Relaxed structures: F-43m GaN(111)A on P63mc ZnO(0001)B

4 cells of GaN(111)A on 4 of ZnO(0001)B, with [1-10] along [11-20]; the film is strained by +1.7% and +1.7% in the plane and −0.6% along its normal. The learned potential PET-MAD placed the film on the substrate, for up to three pairs of terminations. DFT then relaxed up to 6 Å on each side of the interface, with the rest of the substrate held and the rest of the film rigid, and the same atoms of each slab alone.

The strained slab of F-43m GaN(111)A alone (36 Ga and 36 N atoms), relaxed in r2SCAN+rVV10:
72
Lattice="6.4641 0 0 3.232 5.5981 0 0 0 35.84" pbc="T T F"
N 3.229 3.724 6.696
Ga 3.229 2.072 7.779
Ga 4.659 4.55 7.779
Ga 8.262 4.551 7.779
N 6.461 5.591 8.209
Ga 6.461 1.858 8.37
N 6.461 0.032 8.648
N 4.879 2.771 8.649
N 8.042 2.772 8.649
Ga 6.46 5.591 10.335
Ga 1.617 2.795 10.57
Ga 4.84 2.795 10.57
Ga 3.228 5.586 10.57
N 1.639 0.91 11.132
N 4.817 0.91 11.132
N 6.46 3.756 11.132
N 3.228 3.725 11.156
Ga 1.611 0.927 13.088
Ga 4.843 0.927 13.088
Ga 3.227 3.726 13.088
Ga 6.459 3.726 13.088
N 3.227 1.86 13.717
N 6.459 1.86 13.717
N 4.843 4.659 13.717
N 8.075 4.659 13.717
Ga 3.227 1.86 15.668
Ga 6.459 1.86 15.668
Ga 4.843 4.659 15.668
Ga 8.075 4.659 15.668
N 4.843 2.793 16.297
N 8.075 2.793 16.297
N 6.459 5.592 16.297
N 9.691 5.592 16.297
Ga 4.843 2.793 18.249
Ga 8.075 2.793 18.249
Ga 6.459 5.592 18.249
Ga 9.691 5.592 18.249
N 1.611 0.927 18.878
N 4.843 0.927 18.878
N 3.227 3.726 18.878
N 6.459 3.726 18.878
Ga 1.611 0.927 20.829
Ga 4.843 0.927 20.829
Ga 3.227 3.726 20.829
Ga 6.459 3.726 20.829
N 3.227 1.86 21.458
N 6.459 1.86 21.458
N 4.843 4.659 21.458
N 8.075 4.659 21.458
Ga 3.227 1.86 23.41
Ga 6.459 1.86 23.41
Ga 4.843 4.659 23.41
Ga 8.075 4.659 23.41
N 4.843 2.793 24.039
N 8.075 2.793 24.039
N 6.459 5.592 24.039
N 9.691 5.592 24.039
Ga 3.249 0.005 25.994
Ga 6.442 0.005 25.994
Ga 1.613 2.793 25.959
Ga 4.845 2.77 25.994
N 1.614 0.905 26.614
N 4.845 0.927 26.592
N 3.248 3.737 26.613
N 6.441 3.738 26.613
Ga 1.615 1.205 28.542
Ga 2.992 3.588 28.543
Ga 6.702 3.59 28.541
Ga 4.848 0.927 28.615
N 3.256 1.845 29.13
N 6.438 1.847 29.127
N 8.08 4.69 29.127

The interface (36 Ga, 36 N, 36 O and 36 Zn atoms), relaxed in r2SCAN+rVV10:
144
Lattice="6.4641 0 0 3.232 5.5981 0 0 0 60.48" pbc="T T F"
Zn 3.262 1.895 7.179
Zn 6.437 1.898 7.185
Zn 4.85 4.635 7.184
O 1.617 0.942 7.439
O 4.85 0.963 7.452
O 3.241 3.739 7.452
O 6.46 3.741 7.456
Zn 4.848 0.887 9.386
Zn 3.189 3.76 9.39
Zn 6.507 3.761 9.393
Zn 1.617 0.937 9.524
O 3.239 1.874 10.066
O 6.459 1.873 10.066
O 4.848 4.663 10.067
O 8.081 4.67 10.105
Zn 3.232 1.866 12.041
Zn 6.464 1.866 12.041
Zn 4.848 4.665 12.041
Zn 8.08 4.665 12.041
O 1.616 0.933 12.667
O 4.848 0.933 12.667
O 3.232 3.732 12.667
O 6.464 3.732 12.667
Zn 1.616 0.933 14.642
Zn 4.848 0.933 14.642
Zn 3.232 3.732 14.642
Zn 6.464 3.732 14.642
O 3.232 1.866 15.268
O 6.464 1.866 15.268
O 4.848 4.665 15.268
O 8.08 4.665 15.268
Zn 3.232 1.866 17.243
Zn 6.464 1.866 17.243
Zn 4.848 4.665 17.243
Zn 8.08 4.665 17.243
O 1.616 0.933 17.868
O 4.848 0.933 17.868
O 3.232 3.732 17.868
O 6.464 3.732 17.868
Zn 1.616 0.933 19.844
Zn 4.848 0.933 19.844
Zn 3.232 3.732 19.844
Zn 6.464 3.732 19.844
O 3.232 1.866 20.469
O 6.464 1.866 20.469
O 4.848 4.665 20.469
O 8.08 4.665 20.469
Zn 3.232 1.866 22.445
Zn 6.464 1.866 22.445
Zn 4.848 4.665 22.445
Zn 8.08 4.665 22.445
O 1.616 0.933 23.07
O 4.848 0.933 23.07
O 3.232 3.732 23.07
O 6.464 3.732 23.07
Zn 1.614 0.926 25.035
Zn 4.847 0.926 25.035
Zn 3.23 3.725 25.047
Zn 6.463 3.725 25.035
O 3.23 1.852 25.666
O 6.462 1.859 25.685
O 4.853 4.662 25.666
O 8.072 4.662 25.666
Zn 3.229 1.864 27.635
Zn 6.461 1.853 27.643
Zn 4.836 4.647 27.635
Zn 8.086 4.647 27.635
O 3.229 3.72 28.181
O 1.614 0.92 28.294
O 4.844 0.92 28.294
O 6.461 3.721 28.294
Ga 1.629 0.909 30.234
Ga 4.827 0.909 30.234
Zn 3.228 3.718 30.232
Ga 6.46 3.738 30.234
N 3.228 1.808 30.774
N 6.46 1.852 30.752
N 4.882 4.673 30.774
N 8.038 4.673 30.774
Ga 3.228 1.847 32.716
Ga 6.46 1.852 32.732
Ga 4.848 4.653 32.716
Ga 8.072 4.653 32.716
N 1.611 2.785 33.339
N 4.845 2.784 33.339
N 3.228 5.584 33.339
N 6.46 5.584 33.36
Ga 1.612 2.785 35.292
Ga 4.844 2.785 35.292
Ga 3.228 5.584 35.292
Ga 6.46 5.584 35.292
N 1.612 0.919 35.921
N 4.844 0.919 35.921
N 3.228 3.718 35.921
N 6.46 3.718 35.921
Ga 1.612 0.919 37.873
Ga 4.844 0.919 37.873
Ga 3.228 3.718 37.873
Ga 6.46 3.718 37.873
N 3.228 1.852 38.502
N 6.46 1.852 38.502
N 4.844 4.651 38.502
N 8.076 4.651 38.502
Ga 3.228 1.852 40.453
Ga 6.46 1.852 40.453
Ga 4.844 4.651 40.453
Ga 8.076 4.651 40.453
N 1.612 2.785 41.082
N 4.844 2.785 41.082
N 3.228 5.584 41.082
N 6.46 5.584 41.082
Ga 1.612 2.785 43.034
Ga 4.844 2.785 43.034
Ga 3.228 5.584 43.034
Ga 6.46 5.584 43.034
N 1.612 0.919 43.663
N 4.844 0.919 43.663
N 3.228 3.718 43.663
N 6.46 3.718 43.663
Ga 1.612 0.919 45.614
Ga 4.844 0.919 45.614
Ga 3.228 3.718 45.614
Ga 6.46 3.718 45.614
N 3.228 1.852 46.243
N 6.46 1.852 46.243
N 4.844 4.651 46.243
N 8.076 4.651 46.243
Ga 6.463 1.846 48.214
Ga 3.231 1.852 48.213
Ga 4.842 4.653 48.214
Ga 8.083 4.654 48.214
N 4.854 2.788 48.791
N 8.072 2.789 48.792
N 3.231 5.583 48.788
N 6.462 5.576 48.791
Ga 3.23 0.025 50.798
Ga 1.647 2.766 50.798
Ga 4.815 2.768 50.8
Ga 3.229 5.585 50.853
N 1.61 0.918 51.229
N 4.847 0.919 51.229
N 3.229 3.722 51.229
N 6.463 3.72 51.372
Ga 6.482 3.715 53.299

The strained slab of F-43m GaN(111)A alone (36 Ga and 36 N atoms), relaxed in r2SCAN+rVV10:
72
Lattice="6.4641 0 0 3.232 5.5981 0 0 0 36" pbc="T T F"
Ga 1.663 0.884 6.584
Ga 4.79 0.886 6.584
Ga 6.457 3.777 6.585
N 6.459 1.85 6.841
N 3.226 1.842 6.859
N 4.846 4.651 6.859
N 8.069 4.652 6.859
Ga 3.226 1.866 8.806
Ga 4.827 4.641 8.806
Ga 8.088 4.641 8.807
Ga 6.458 1.85 8.904
N 1.61 2.783 9.456
N 4.842 2.783 9.456
N 3.226 5.582 9.456
N 6.458 5.582 9.485
Ga 1.609 2.784 11.414
Ga 4.841 2.784 11.414
Ga 3.225 5.583 11.414
Ga 6.457 5.583 11.414
N 1.609 0.918 12.043
N 4.841 0.918 12.043
N 3.225 3.717 12.043
N 6.457 3.717 12.043
Ga 1.609 0.918 13.994
Ga 4.841 0.918 13.994
Ga 3.225 3.717 13.994
Ga 6.457 3.717 13.994
N 3.225 1.851 14.623
N 6.457 1.851 14.623
N 4.841 4.65 14.623
N 8.073 4.65 14.623
Ga 3.225 1.851 16.575
Ga 6.457 1.851 16.575
Ga 4.841 4.65 16.575
Ga 8.073 4.65 16.575
N 1.609 2.784 17.204
N 4.841 2.784 17.204
N 3.225 5.583 17.204
N 6.457 5.583 17.204
Ga 1.609 2.784 19.155
Ga 4.841 2.784 19.155
Ga 3.225 5.583 19.155
Ga 6.457 5.583 19.155
N 1.609 0.918 19.785
N 4.841 0.918 19.785
N 3.225 3.717 19.785
N 6.457 3.717 19.785
Ga 1.609 0.918 21.736
Ga 4.841 0.918 21.736
Ga 3.225 3.717 21.736
Ga 6.457 3.717 21.736
N 3.225 1.851 22.365
N 6.457 1.851 22.365
N 4.841 4.65 22.365
N 8.073 4.65 22.365
Ga 6.46 1.846 24.336
Ga 3.228 1.852 24.335
Ga 4.839 4.653 24.336
Ga 8.08 4.653 24.336
N 4.851 2.788 24.913
N 8.069 2.788 24.913
N 3.228 5.583 24.91
N 6.459 5.576 24.913
Ga 3.227 0.024 26.92
Ga 1.644 2.765 26.92
Ga 4.812 2.767 26.921
Ga 3.226 5.584 26.974
N 1.607 0.917 27.351
N 4.844 0.918 27.351
N 3.227 3.722 27.351
N 6.46 3.719 27.493
Ga 6.479 3.714 29.421
